Relaxed structures from a DFT study of the C54 TiSi2(001) / 4 atomic planes of rock-salt TiN(001) / C54 TiSi2(001) junction

They can include metastable forms and reference structures, such as a clean host or a free molecule. Learned potentials proposed many of the starting structures, and made any amorphous part.

The stack (N48Si100Ti98), relaxed in r2SCAN under constraints:
246
Lattice="8.3067 0 0 -4.1534 12.1968 0 0 0 42" pbc="T T F"
Ti 2.077 1.22 6.5
Si 4.876 1.22 6.5
Si 7.584 1.22 6.5
Si 0.723 3.659 6.5
Si 3.431 3.659 6.5
Ti 6.23 3.659 6.5
Si -0.723 6.098 6.5
Ti 2.077 6.098 6.5
Si 4.876 6.098 6.5
Ti -2.077 8.538 6.5
Si 0.723 8.538 6.5
Si 3.431 8.538 6.5
Si -3.431 10.977 6.5
Si -0.723 10.977 6.5
Ti 2.077 10.977 6.5
Ti 0 0 8.62
Si 2.799 0 8.62
Si 5.508 0 8.62
Si 1.354 2.439 8.62
Ti 4.153 2.439 8.62
Si 6.953 2.439 8.62
Ti 0 4.879 8.62
Si 2.799 4.879 8.62
Si 5.508 4.879 8.62
Si -1.354 7.318 8.62
Si 1.354 7.318 8.62
Ti 4.153 7.318 8.62
Si -2.799 9.757 8.62
Ti 0 9.757 8.62
Si 2.799 9.757 8.62
Si 0.731 1.206 10.745
Si 3.432 1.22 10.739
Si -0.767 3.665 10.747
Si 4.881 8.555 10.705
Ti -2.076 10.966 10.745
Si 0.727 10.967 10.743
Si 3.406 10.989 10.736
Ti 6.231 1.232 10.759
Ti 2.058 3.673 10.793
Si 4.877 3.672 10.789
Ti -2.058 6.09 10.768
Si 0.748 6.093 10.775
Si 3.412 6.093 10.77
Si -0.706 8.531 10.75
Ti 2.083 8.529 10.757
Ti -0.005 2.421 12.841
Si 5.497 7.419 12.824
Ti 4.139 9.758 12.821
Ti -0.02 12.163 12.825
Si 6.956 0.011 12.884
Si 2.783 2.373 12.861
Si 5.506 2.444 12.911
Si 1.219 4.838 12.949
Ti 4.152 4.897 12.947
Ti -0.055 7.307 12.853
Si 2.967 7.431 12.854
Si -1.374 9.717 12.89
Si 1.327 9.757 12.877
Si -2.842 12.138 12.872
Si -1.318 4.856 12.951
Si 2.515 5.946 14.68
Si 5.743 6.027 14.751
Ti 2.126 1.004 14.983
Si 4.814 1.217 14.974
Si 7.597 1.237 14.971
Si 3.561 3.332 14.991
Si 0.58 8.657 14.998
Si -3.412 10.849 14.968
Si -0.651 10.813 14.981
Ti 2.032 11.092 15.017
Si 0.758 3.277 15.125
Si 3.433 8.787 15.058
Ti 6.204 3.611 15.217
Ti -2.08 8.452 15.177
Ti 0.03 5.848 15.263
Ti 4.146 12.093 17.113
Ti 6.172 6.007 17.345
Ti -0.011 12.088 17.287
Ti 6.22 1.8 17.375
N 6.214 3.895 17.382
N -0.01 5.995 17.392
N -2.095 8.091 17.4
Ti -2.099 10.18 17.384
N 2.079 11.98 17.444
Ti 0.001 3.943 17.512
Ti 4.126 3.948 17.547
N 4.131 5.998 17.522
Ti 4.13 8.038 17.501
Ti -0.005 8.051 17.53
Ti 2.077 9.98 17.519
N -2.097 12.194 17.457
Ti 2.052 1.996 17.551
N 2.072 3.983 17.642
Ti 2.113 6.001 17.555
N -0.023 1.871 17.718
N 4.143 1.916 17.676
N 2.074 8 17.657
N -0.015 10.072 17.694
N 4.152 10.102 17.739
Ti 6.222 3.937 19.54
N 6.217 1.919 19.636
Ti -0.039 5.988 19.603
Ti 4.168 5.999 19.644
N 6.215 5.993 19.58
Ti -2.099 8.055 19.594
Ti 2.08 12.075 19.647
Ti -0.034 1.909 19.662
N 2.061 1.929 19.679
Ti 4.159 1.908 19.672
N -0.019 3.953 19.657
Ti 2.064 3.965 19.662
N 4.148 3.959 19.666
N 2.068 5.996 19.658
N -0.017 8.03 19.656
Ti 2.08 8.036 19.705
N 4.148 8.039 19.698
N -2.093 10.067 19.673
Ti -0.022 10.078 19.696
N 2.069 10.062 19.715
Ti 4.151 10.081 19.694
Ti -2.104 12.102 19.672
N -0.012 12.091 19.653
N 4.137 12.09 19.778
N 6.218 3.962 21.732
N 4.145 1.931 21.84
Ti 2.058 1.95 21.846
Ti -0.025 3.965 21.816
N 2.069 3.964 21.848
Ti 4.162 3.951 21.832
N -0.019 5.992 21.766
Ti 2.088 5.976 21.812
N 4.146 5.987 21.837
Ti 6.194 5.971 21.796
N -2.097 8.018 21.822
Ti -0.025 8.021 21.798
N -0.01 10.06 21.849
Ti -0.008 12.096 21.843
N -0.013 1.93 21.878
Ti 6.225 1.944 21.866
N 2.07 8.029 21.875
Ti 4.146 8.004 21.904
Ti -2.125 10.063 21.859
Ti 2.086 10.071 21.948
N 4.135 10.066 21.94
N -2.099 12.1 21.855
N 2.067 12.1 21.85
Ti 4.13 12.117 21.968
N 2.065 1.953 23.837
N 6.227 1.979 23.813
Ti -0.042 5.991 23.832
N 2.08 5.985 23.838
N 6.214 5.962 23.797
N -0.008 8.026 23.876
Ti -0.085 10.084 23.902
N -0.026 12.065 23.899
Ti 4.141 1.859 23.967
N -0.014 4.049 24.011
Ti -2.155 8.024 23.966
Ti 2.138 7.982 23.988
N -2.095 10.069 23.985
Ti -2.088 12.111 23.985
Ti 2.044 12.12 24.042
Ti -0.008 2.052 24.09
N 4.17 3.859 24.074
N 4.149 7.973 24.122
N 2.043 10.055 24.119
Ti 2.089 3.976 24.217
Ti 4.177 5.871 24.197
Ti 4.165 10.09 24.153
N 4.136 12.167 24.164
Ti 6.231 3.964 24.408
Si -0.14 7.908 25.697
Ti 1.841 10.026 26.234
Ti 0.001 0.353 26.351
Ti 4.197 7.687 26.374
Si 5.481 0.541 26.487
Si 2.707 0.714 26.514
Si 1.45 2.811 26.544
Ti 4.184 2.973 26.514
Si 2.791 5.217 26.55
Si 5.612 5.348 26.531
Si 6.997 2.743 26.554
Ti 0.121 5.159 26.553
Si 1.782 7.387 26.76
Si -1.912 8.833 26.931
Si 4.353 10.14 26.863
Ti -2.08 11.266 28.533
Si 0.755 11.312 28.491
Si 0.773 1.567 28.614
Si -0.677 4 28.642
Si 4.964 4.075 28.633
Si 3.525 6.428 28.641
Ti -1.96 6.525 28.625
Si 3.324 11.416 28.64
Si 3.502 1.628 28.657
Ti 6.272 1.598 28.69
Ti 2.127 4.019 28.73
Si 0.752 6.423 28.722
Ti 2.246 8.901 28.737
Si -0.445 9.082 28.718
Si 4.842 8.696 28.826
Si 1.42 0.344 30.72
Ti 4.241 0.347 30.739
Si 7.039 0.391 30.806
Ti 0.063 2.8 30.773
Si 2.862 2.787 30.796
Si 5.558 2.826 30.786
Si -1.285 5.242 30.765
Si 1.422 5.244 30.81
Ti 4.218 5.243 30.788
Si 5.652 7.622 30.825
Ti 0.064 7.705 30.79
Si 2.869 7.656 30.797
Si -1.315 10.137 30.758
Ti 4.193 10.15 30.771
Si 1.383 10.154 30.78
Ti 2.145 1.583 32.915
Si 4.945 1.583 32.915
Si 7.653 1.583 32.915
Si 0.791 4.023 32.915
Si 3.5 4.023 32.915
Ti 6.299 4.023 32.915
Si -0.654 6.462 32.915
Ti 2.145 6.462 32.915
Si 4.945 6.462 32.915
Ti -2.008 8.902 32.915
Si 0.791 8.902 32.915
Si 3.5 8.902 32.915
Si -3.362 11.341 32.915
Si -0.654 11.341 32.915
Ti 2.145 11.341 32.915
Ti 0.069 0.364 35.035
Si 2.868 0.364 35.035
Si 5.576 0.364 35.035
Si 1.423 2.803 35.035
Ti 4.222 2.803 35.035
Si 7.021 2.803 35.035
Ti 0.069 5.243 35.035
Si 2.868 5.243 35.035
Si 5.576 5.243 35.035
Si -1.285 7.682 35.035
Si 1.423 7.682 35.035
Ti 4.222 7.682 35.035
Si -2.73 10.121 35.035
Ti 0.069 10.121 35.035
Si 2.868 10.121 35.035

The stack (N48Si98Ti97), relaxed in r2SCAN under constraints:
243
Lattice="8.3067 0 0 -4.1534 12.1968 0 0 0 42" pbc="T T F"
Ti 2.077 1.22 6.5
Si 4.876 1.22 6.5
Si 7.584 1.22 6.5
Si 0.723 3.659 6.5
Si 3.431 3.659 6.5
Ti 6.23 3.659 6.5
Si -0.723 6.098 6.5
Ti 2.077 6.098 6.5
Si 4.876 6.098 6.5
Ti -2.077 8.538 6.5
Si 0.723 8.538 6.5
Si 3.431 8.538 6.5
Si -3.431 10.977 6.5
Si -0.723 10.977 6.5
Ti 2.077 10.977 6.5
Ti 0 0 8.62
Si 2.799 0 8.62
Si 5.508 0 8.62
Si 1.354 2.439 8.62
Ti 4.153 2.439 8.62
Si 6.953 2.439 8.62
Ti 0 4.879 8.62
Si 2.799 4.879 8.62
Si 5.508 4.879 8.62
Si -1.354 7.318 8.62
Si 1.354 7.318 8.62
Ti 4.153 7.318 8.62
Si -2.799 9.757 8.62
Ti 0 9.757 8.62
Si 2.799 9.757 8.62
Si 4.919 3.654 10.749
Si 0.725 6.097 10.741
Si 3.422 6.108 10.746
Si -0.725 8.546 10.741
Ti 2.078 8.549 10.744
Si 4.903 8.525 10.734
Si 0.704 10.985 10.748
Si 3.425 10.962 10.703
Si 0.739 1.227 10.768
Si 3.404 1.228 10.775
Ti 6.208 1.23 10.766
Si -0.726 3.646 10.787
Ti 2.094 3.647 10.797
Ti 6.229 6.085 10.758
Ti -2.084 10.987 10.756
Ti 4.207 0.013 12.848
Ti 4.155 4.897 12.848
Ti 0.018 7.352 12.827
Ti 4.167 9.757 12.815
Si 2.81 12.103 12.819
Ti 0.002 2.426 12.947
Si 2.933 2.477 12.949
Si -1.355 4.873 12.909
Si 1.364 4.94 12.871
Si 5.5 7.304 12.883
Si 2.842 7.375 12.872
Si -1.329 9.759 12.872
Si 1.378 9.801 12.884
Si -2.963 12.086 12.852
Si 5.473 2.465 12.951
Si 6.727 1.3 14.748
Si 1.63 1.379 14.679
Si 0.595 3.984 15.014
Si -0.663 6.093 14.973
Si 4.87 6.081 14.977
Ti 2.028 6.322 14.993
Ti -2.028 8.423 15.009
Si 0.656 8.705 14.971
Si 3.42 8.664 14.963
Si -3.429 10.734 15.043
Si -0.582 10.86 14.989
Si 3.395 4.055 15.143
Ti 6.254 3.712 15.212
Ti 2.081 11.069 15.172
Ti 4.12 1.49 15.257
Ti 4.164 7.419 17.139
Ti 6.282 1.325 17.321
Ti 0.012 7.42 17.287
Ti 2.105 9.333 17.341
N 4.163 1.333 17.389
N 6.246 3.426 17.408
Ti 6.237 5.516 17.352
N 2.093 7.312 17.445
N -2.072 7.543 17.432
N 2.092 11.428 17.357
N 0.024 1.337 17.527
Ti 2.043 1.331 17.499
Ti 4.157 3.379 17.522
Ti 2.103 5.318 17.517
Ti -2.086 9.544 17.482
Ti 0 11.48 17.51
Ti 4.178 11.497 17.481
Ti 0.018 3.374 17.558
N -2.073 11.533 17.649
N 2.081 3.335 17.685
N 0.008 5.406 17.695
N 4.177 5.437 17.732
N 0.016 9.445 17.669
N 4.155 9.426 17.7
Ti 2.09 11.474 19.53
Ti 4.186 1.332 19.565
N 6.239 1.329 19.576
Ti 6.235 3.38 19.588
Ti -2.074 7.449 19.634
Ti 2.097 7.417 19.65
Ti 0.028 9.452 19.63
N 0.017 11.493 19.638
N 4.155 11.489 19.635
Ti -0.007 1.33 19.672
N 2.093 1.33 19.683
N 0.01 3.368 19.667
Ti 2.095 3.354 19.692
N 4.169 3.362 19.673
Ti -0.005 5.406 19.693
N 2.089 5.391 19.704
Ti 4.187 5.401 19.688
N 6.245 5.403 19.653
N 0.012 7.432 19.671
N 4.168 7.431 19.684
N -2.062 9.464 19.678
N 2.085 9.458 19.655
Ti 4.147 9.453 19.656
Ti -2.068 11.496 19.69
N 2.087 11.497 21.697
N 0.012 1.327 21.816
N 4.156 1.328 21.8
Ti 6.226 1.318 21.824
Ti 4.174 3.346 21.839
Ti -0.001 3.353 21.814
N 6.237 3.351 21.81
Ti 6.247 5.381 21.842
N -2.062 7.429 21.816
N 2.093 7.442 21.799
Ti 4.163 7.434 21.815
Ti 0.046 11.505 21.817
Ti 4.122 11.5 21.804
Ti 2.1 1.319 21.947
N 2.09 3.354 21.896
N 0.019 5.398 21.865
Ti 2.085 5.39 21.914
N 4.161 5.39 21.872
Ti 0.019 7.435 21.857
Ti -2.042 9.472 21.902
N 0.016 9.468 21.857
Ti 2.081 9.493 21.9
N 4.169 9.467 21.853
N -2.066 11.503 21.872
N 6.227 1.312 23.812
N 4.174 7.429 23.818
N 4.105 11.501 23.847
Ti -0.031 1.332 23.906
Ti -0.026 5.346 23.94
N 0.014 7.438 23.866
Ti 2.147 7.445 23.899
N 0.068 11.495 23.871
Ti 4.196 1.317 23.98
N -0.003 3.36 23.968
N 4.171 3.36 23.968
Ti 6.225 3.379 24.023
Ti 4.2 5.39 23.959
N 6.24 5.38 23.992
Ti -2.114 7.389 23.951
Ti 4.184 9.484 23.962
Ti -2.092 11.441 23.99
N 2.079 1.302 24.131
Ti 2.095 3.381 24.142
N 2.092 5.437 24.094
N -2.054 9.421 24.062
Ti 0.03 9.525 24.073
N 2.12 9.506 24.097
Ti 2.108 11.572 24.559
Si 0.001 7.372 25.764
Ti 2.239 8.986 26.21
Ti 2.005 1.11 26.261
Ti 2.066 5.97 26.253
Ti -2.064 8.961 26.275
Si 4.852 0.776 26.445
Si -3.692 11.054 26.437
Si 7.601 1.01 26.475
Si 4.289 7.205 26.455
Si 2.051 3.551 26.748
Si 0.122 10.531 26.686
Si 6.322 3.47 26.801
Ti 4.127 4.856 28.355
Ti 0.049 7.345 28.433
Si 2.746 7.345 28.42
Si 5.66 7.371 28.429
Si 5.313 2.3 28.525
Ti -0.006 2.473 28.471
Si -1.264 4.995 28.457
Si 1.234 4.972 28.506
Si 1.531 9.936 28.515
Si -2.846 12.183 28.502
Ti 4.073 0.011 28.648
Si 2.84 2.357 28.576
Ti 4.177 9.743 28.558
Si -1.393 9.777 28.553
Si 2.719 12.149 28.562
Si 3.428 6.093 30.547
Si 0.666 1.239 30.601
Si -0.786 3.7 30.584
Ti 2.035 3.688 30.624
Si 4.852 3.703 30.585
Si 0.73 6.147 30.632
Ti 6.217 6.111 30.614
Si -0.687 8.549 30.591
Ti 2.086 8.536 30.621
Si 4.889 8.507 30.607
Ti -2.081 10.99 30.643
Si 3.428 11.001 30.649
Si 3.367 1.228 30.708
Ti 6.207 1.247 30.659
Si 0.741 10.98 30.672
Si 2.789 0.016 32.761
Si 5.497 0.016 32.761
Ti 8.296 0.016 32.761
Si 1.344 2.455 32.761
Ti 4.143 2.455 32.761
Si 6.942 2.455 32.761
Ti -0.01 4.894 32.761
Si 2.789 4.894 32.761
Si 5.497 4.894 32.761
Si -1.365 7.334 32.761
Si 1.344 7.334 32.761
Ti 4.143 7.334 32.761
Si -2.81 9.773 32.761
Ti -0.01 9.773 32.761
Si 2.789 9.773 32.761
Ti 2.066 1.235 34.882
Si 4.865 1.235 34.882
Si 7.574 1.235 34.882
Si 0.712 3.675 34.882
Si 3.42 3.675 34.882
Ti 6.22 3.675 34.882
Si -0.733 6.114 34.882
Ti 2.066 6.114 34.882
Si 4.865 6.114 34.882
Ti -2.087 8.553 34.882
Si 0.712 8.553 34.882
Si 3.42 8.553 34.882
Si -3.441 10.993 34.882
Si -0.733 10.993 34.882
Ti 2.066 10.993 34.882

The stack (N48Si98Ti97), relaxed in r2SCAN under constraints:
243
Lattice="8.3067 0 0 -4.1534 12.1968 0 0 0 42" pbc="T T F"
Ti 2.077 1.22 6.5
Si 4.876 1.22 6.5
Si 7.584 1.22 6.5
Si 0.723 3.659 6.5
Si 3.431 3.659 6.5
Ti 6.23 3.659 6.5
Si -0.723 6.098 6.5
Ti 2.077 6.098 6.5
Si 4.876 6.098 6.5
Ti -2.077 8.538 6.5
Si 0.723 8.538 6.5
Si 3.431 8.538 6.5
Si -3.431 10.977 6.5
Si -0.723 10.977 6.5
Ti 2.077 10.977 6.5
Ti 0 0 8.62
Si 2.799 0 8.62
Si 5.508 0 8.62
Si 1.354 2.439 8.62
Ti 4.153 2.439 8.62
Si 6.953 2.439 8.62
Ti 0 4.879 8.62
Si 2.799 4.879 8.62
Si 5.508 4.879 8.62
Si -1.354 7.318 8.62
Si 1.354 7.318 8.62
Ti 4.153 7.318 8.62
Si -2.799 9.757 8.62
Ti 0 9.757 8.62
Si 2.799 9.757 8.62
Si 4.918 3.653 10.75
Si 0.727 6.095 10.741
Si 3.423 6.108 10.747
Si -0.723 8.546 10.74
Ti 2.079 8.548 10.745
Si 4.903 8.522 10.734
Si 0.704 10.983 10.747
Si 3.426 10.963 10.704
Si 0.74 1.228 10.768
Si 3.404 1.228 10.775
Ti 6.209 1.229 10.769
Si -0.726 3.646 10.787
Ti 2.094 3.646 10.798
Ti 6.231 6.084 10.759
Ti -2.084 10.988 10.756
Ti 4.212 0.015 12.846
Ti 4.153 4.895 12.848
Ti 0.015 7.347 12.823
Ti 4.169 9.756 12.813
Si 2.812 12.103 12.823
Ti 0.002 2.424 12.946
Si -1.355 4.87 12.912
Si 1.36 4.94 12.875
Si 5.5 7.3 12.882
Si 2.836 7.373 12.876
Si -1.333 9.755 12.869
Si 1.381 9.8 12.884
Si -2.959 12.089 12.857
Si 2.938 2.476 12.952
Si 5.476 2.465 12.954
Si 1.627 1.392 14.691
Si 6.731 1.3 14.756
Si 0.597 3.963 15.016
Si -0.656 6.085 14.974
Si 4.866 6.077 14.979
Ti 2.029 6.316 15.001
Ti -2.028 8.42 15.005
Si 0.652 8.703 14.963
Si 3.427 8.661 14.96
Si -3.421 10.742 15.033
Si -0.582 10.862 14.976
Si 3.395 4.047 15.145
Ti 6.254 3.712 15.22
Ti 2.078 11.069 15.172
Ti 4.126 1.486 15.269
Ti 4.168 7.416 17.132
Ti 0.013 7.417 17.252
N 4.166 1.341 17.395
Ti 6.288 1.336 17.353
N 6.252 3.429 17.434
Ti 6.24 5.512 17.369
N 2.094 7.316 17.44
N -2.068 7.538 17.419
Ti 2.104 9.336 17.371
N 2.097 11.436 17.37
N 0.026 1.347 17.541
Ti 2.044 1.344 17.519
Ti 4.165 3.388 17.525
Ti -2.078 9.546 17.496
Ti 0.004 11.486 17.497
Ti 4.181 11.502 17.464
Ti 0.021 3.384 17.551
Ti 2.11 5.32 17.563
N 0.018 9.443 17.643
N -2.074 11.538 17.616
N 2.082 3.344 17.696
N 0.01 5.406 17.707
N 4.186 5.438 17.743
N 4.16 9.436 17.675
Ti 2.099 11.484 19.534
Ti -0.009 1.337 19.648
Ti 4.194 1.339 19.563
N 6.246 1.335 19.605
Ti 6.247 3.385 19.624
Ti -2.065 7.441 19.613
Ti 2.096 7.413 19.626
Ti 0.027 9.447 19.61
Ti 4.153 9.446 19.628
N -2.063 9.466 19.63
N 2.09 9.459 19.611
Ti -2.071 11.516 19.646
N 0.02 11.502 19.612
N 2.094 1.338 19.692
N 0.012 3.37 19.721
Ti 2.093 3.355 19.711
N 4.178 3.364 19.69
Ti -0.001 5.412 19.703
N 2.093 5.394 19.704
Ti 4.192 5.412 19.712
N 6.251 5.405 19.68
N 0.015 7.43 19.674
N 4.17 7.431 19.677
N 4.161 11.499 19.658
N 4.171 1.342 21.812
Ti 6.26 1.341 21.834
N -2.057 7.427 21.808
N 2.093 7.433 21.827
Ti 4.177 7.431 21.838
Ti -2.058 9.466 21.788
N 0.019 9.465 21.791
Ti 2.092 9.47 21.779
N 4.168 9.469 21.8
N -2.065 11.512 21.805
Ti 0.021 11.519 21.773
N 2.097 11.506 21.771
N 0.018 1.336 21.875
N 2.095 3.363 21.902
Ti 4.157 3.354 21.862
N 6.256 3.369 21.862
N 0.017 5.406 21.903
Ti 2.061 5.399 21.869
N 4.176 5.393 21.873
Ti 6.284 5.402 21.867
Ti 0.013 7.445 21.898
Ti 4.168 11.492 21.866
Ti 2.081 1.337 21.962
Ti 0.036 3.372 21.968
N -2.06 9.447 23.75
N 2.09 9.478 23.762
N 0.028 11.532 23.799
N 6.234 1.319 23.914
Ti 6.208 3.369 23.938
Ti 4.184 5.406 23.896
N 4.171 7.386 23.924
Ti 4.16 9.377 23.938
Ti 0.025 9.557 23.944
Ti -2.053 11.449 23.937
Ti 2.083 11.48 23.939
Ti 4.212 1.327 24.002
N 4.211 3.367 24
N 2.103 5.447 23.96
N 6.237 5.42 24.009
Ti -2.079 7.46 24.012
Ti 2.119 7.461 23.966
N 4.162 11.419 24.035
Ti -0.035 1.291 24.121
N 2.095 1.3 24.095
N 0.024 3.388 24.139
Ti 2.156 3.396 24.07
Ti 0.007 5.486 24.084
N 0.03 7.527 24.127
Ti 2.084 0.971 26.192
Ti 0.133 3.419 26.249
Si -1.351 10.579 26.304
Ti 4.149 10.892 26.26
Ti 0.08 8.305 26.363
Si -2.787 8.475 26.396
Si 2.819 8.552 26.436
Si 1.501 10.6 26.401
Si 7.697 1.091 26.637
Si 2.609 3.632 26.619
Si 4.601 0.999 26.787
Si -0.202 5.813 26.762
Si 3.609 4.846 28.399
Si 4.82 7.15 28.368
Si 0.998 4.675 28.475
Ti 6.33 4.806 28.518
Ti 2.005 7.146 28.483
Si -0.876 7.237 28.54
Si 0.734 9.608 28.522
Si 3.5 9.67 28.513
Si -0.842 12.041 28.462
Si -3.393 12.108 28.456
Ti 2.108 12.087 28.488
Ti 2.056 2.276 28.631
Si -0.718 2.446 28.561
Si 5.095 2.501 28.552
Ti -2.053 9.64 28.552
Ti 0.053 1.116 30.636
Si 5.531 1.148 30.61
Ti 4.183 3.569 30.633
Ti 0.056 5.987 30.617
Si 2.87 6.002 30.618
Si 5.534 6.01 30.625
Si 1.395 8.429 30.622
Ti 4.208 8.422 30.615
Si -2.8 10.882 30.644
Ti 0.027 10.88 30.607
Si 2.828 10.879 30.624
Si 2.873 1.092 30.662
Si 1.397 3.546 30.672
Si 6.983 3.59 30.668
Si -1.314 8.446 30.668
Si 0.766 2.336 32.772
Si 3.474 2.336 32.772
Ti 6.273 2.336 32.772
Si -0.679 4.775 32.772
Ti 2.12 4.775 32.772
Si 4.919 4.775 32.772
Ti -2.033 7.215 32.772
Si 0.766 7.215 32.772
Si 3.474 7.215 32.772
Si -0.679 9.654 32.772
Ti 2.12 9.654 32.772
Si 4.919 9.654 32.772
Ti -2.033 12.093 32.772
Si 0.766 12.093 32.772
Si 3.474 12.093 32.772
Si 1.397 1.116 34.892
Ti 4.197 1.116 34.892
Si 6.996 1.116 34.892
Ti 0.043 3.556 34.892
Si 2.842 3.556 34.892
Si 5.551 3.556 34.892
Si -1.311 5.995 34.892
Si 1.397 5.995 34.892
Ti 4.197 5.995 34.892
Si -2.756 8.434 34.892
Ti 0.043 8.434 34.892
Si 2.842 8.434 34.892
Si -1.311 10.874 34.892
Si 1.397 10.874 34.892
Ti 4.197 10.874 34.892

One of the parted halves (N48Si50Ti73), relaxed in r2SCAN with the first 30 atoms held:
171
Lattice="8.3067 0 0 -4.1534 12.1968 0 0 0 42" pbc="T T F"
Ti 2.077 1.22 6.5
Si 4.876 1.22 6.5
Si 7.584 1.22 6.5
Si 0.723 3.659 6.5
Si 3.431 3.659 6.5
Ti 6.23 3.659 6.5
Si -0.723 6.098 6.5
Ti 2.077 6.098 6.5
Si 4.876 6.098 6.5
Ti -2.077 8.538 6.5
Si 0.723 8.538 6.5
Si 3.431 8.538 6.5
Si -3.431 10.977 6.5
Si -0.723 10.977 6.5
Ti 2.077 10.977 6.5
Ti 0 0 8.62
Si 2.799 0 8.62
Si 5.508 0 8.62
Si 1.354 2.439 8.62
Ti 4.153 2.439 8.62
Si 6.953 2.439 8.62
Ti 0 4.879 8.62
Si 2.799 4.879 8.62
Si 5.508 4.879 8.62
Si -1.354 7.318 8.62
Si 1.354 7.318 8.62
Ti 4.153 7.318 8.62
Si -2.799 9.757 8.62
Ti 0 9.757 8.62
Si 2.799 9.757 8.62
Si 0.748 1.208 10.735
Si 3.428 1.229 10.742
Ti 6.231 1.232 10.744
Si -0.728 3.646 10.706
Si 4.86 3.665 10.747
Si 0.723 10.976 10.741
Si 3.421 10.988 10.747
Ti 2.071 3.67 10.758
Si 0.739 6.104 10.767
Si 3.406 6.107 10.773
Ti 6.209 6.108 10.766
Si -0.727 8.527 10.786
Ti 2.093 8.525 10.798
Si 4.918 8.531 10.752
Ti -2.079 10.964 10.759
Ti 4.173 0.035 12.827
Ti 0.015 2.44 12.817
Si -1.343 4.791 12.824
Ti 4.21 4.889 12.844
Ti 4.153 9.777 12.847
Si 6.995 0.061 12.872
Si 2.826 2.439 12.874
Si 5.535 2.482 12.886
Si 1.196 4.771 12.857
Ti 0.004 7.307 12.941
Si 2.936 7.354 12.948
Si -1.357 9.752 12.909
Si 1.364 9.823 12.869
Si -2.804 12.182 12.884
Si 5.476 7.339 12.955
Si 1.625 6.277 14.685
Si -1.561 6.183 14.761
Ti 2.124 1.105 15.007
Si 4.805 1.392 14.977
Si 7.574 1.35 14.967
Si 0.726 3.418 15.042
Si 3.575 3.551 14.991
Si 0.595 8.854 15.007
Si -3.443 10.964 14.979
Si -0.658 10.974 14.976
Ti 2.029 11.203 14.989
Si 3.393 8.931 15.139
Ti 6.24 3.753 15.161
Ti -2.056 8.594 15.209
Ti 4.123 6.363 15.257
Ti 0.011 0.113 17.146
Ti 4.166 0.113 17.281
Ti 6.255 2.028 17.338
Ti -2.025 6.209 17.313
Ti -2.067 10.401 17.346
N 2.081 0.227 17.443
N 6.248 4.119 17.395
N 4.167 6.216 17.398
N -2.058 8.31 17.42
N 6.248 0.007 17.46
Ti 2.073 2.232 17.487
Ti 0.017 4.175 17.459
Ti 4.166 4.159 17.495
N 0.021 6.219 17.547
Ti 2.049 6.217 17.501
Ti 0.017 8.264 17.531
Ti 4.163 8.266 17.496
Ti 2.11 10.204 17.524
N 0 2.122 17.713
N 4.173 2.133 17.682
N 2.08 4.218 17.655
N 2.084 8.223 17.691
N 0.009 10.287 17.694
N 4.184 10.326 17.731
N 6.242 2.144 19.646
N 0.007 4.181 19.645
N 4.172 4.186 19.636
Ti 6.245 4.166 19.584
N -2.064 6.216 19.592
N 2.095 6.215 19.649
Ti 4.194 6.218 19.574
Ti -2.067 8.265 19.592
N 0.014 0.12 19.701
Ti 2.082 0.134 19.662
N 4.166 0.119 19.654
Ti 6.251 0.106 19.671
Ti -0.005 2.132 19.689
N 2.09 2.15 19.66
Ti 4.182 2.134 19.678
Ti 2.087 4.185 19.699
Ti -0.009 6.212 19.688
Ti 2.095 8.246 19.714
N 4.174 8.248 19.66
N 0.009 8.251 19.658
N -2.06 10.29 19.655
Ti -0.003 10.301 19.702
N 2.092 10.284 19.678
Ti 4.189 10.301 19.697
N 2.091 0.118 21.825
Ti 4.167 0.12 21.838
N 6.245 0.121 21.83
N 0.013 2.149 21.844
N 4.168 2.15 21.83
Ti 2.09 2.154 21.822
Ti 6.244 2.155 21.825
Ti 0.005 4.18 21.8
N 2.091 4.185 21.835
Ti 4.176 4.184 21.789
N 6.244 4.186 21.78
Ti -2.068 6.217 21.809
N 0.011 6.216 21.817
Ti 2.101 6.215 21.812
N 4.171 6.217 21.787
N -2.062 8.248 21.789
N 2.093 8.248 21.849
Ti 4.178 8.25 21.811
Ti 0.005 8.253 21.801
Ti -2.064 10.28 21.833
N 0.014 10.286 21.843
Ti 2.094 10.281 21.831
Ti 0.015 0.119 21.853
N 4.169 10.284 21.853
Ti 4.17 2.153 23.848
Ti 2.094 4.188 23.842
Ti 6.241 4.19 23.823
Ti 0.008 6.215 23.828
Ti 4.175 6.216 23.827
Ti -2.064 8.244 23.832
Ti 2.091 0.119 23.853
Ti 6.245 0.121 23.854
Ti 0.011 2.155 23.858
Ti 2.096 8.245 23.854
Ti 0.012 10.282 23.855
Ti 4.172 10.282 23.867
N 2.093 2.155 24.039
N 6.243 2.154 24.038
N 0.012 4.188 24.028
N 4.17 4.189 24.016
N -2.063 6.216 24.015
N 2.094 6.216 24.028
N 0.013 8.245 24.027
N 4.171 8.244 24.032
N -2.061 10.281 24.046
N 2.091 10.28 24.049
N 0.015 0.121 24.065
N 4.167 0.119 24.05
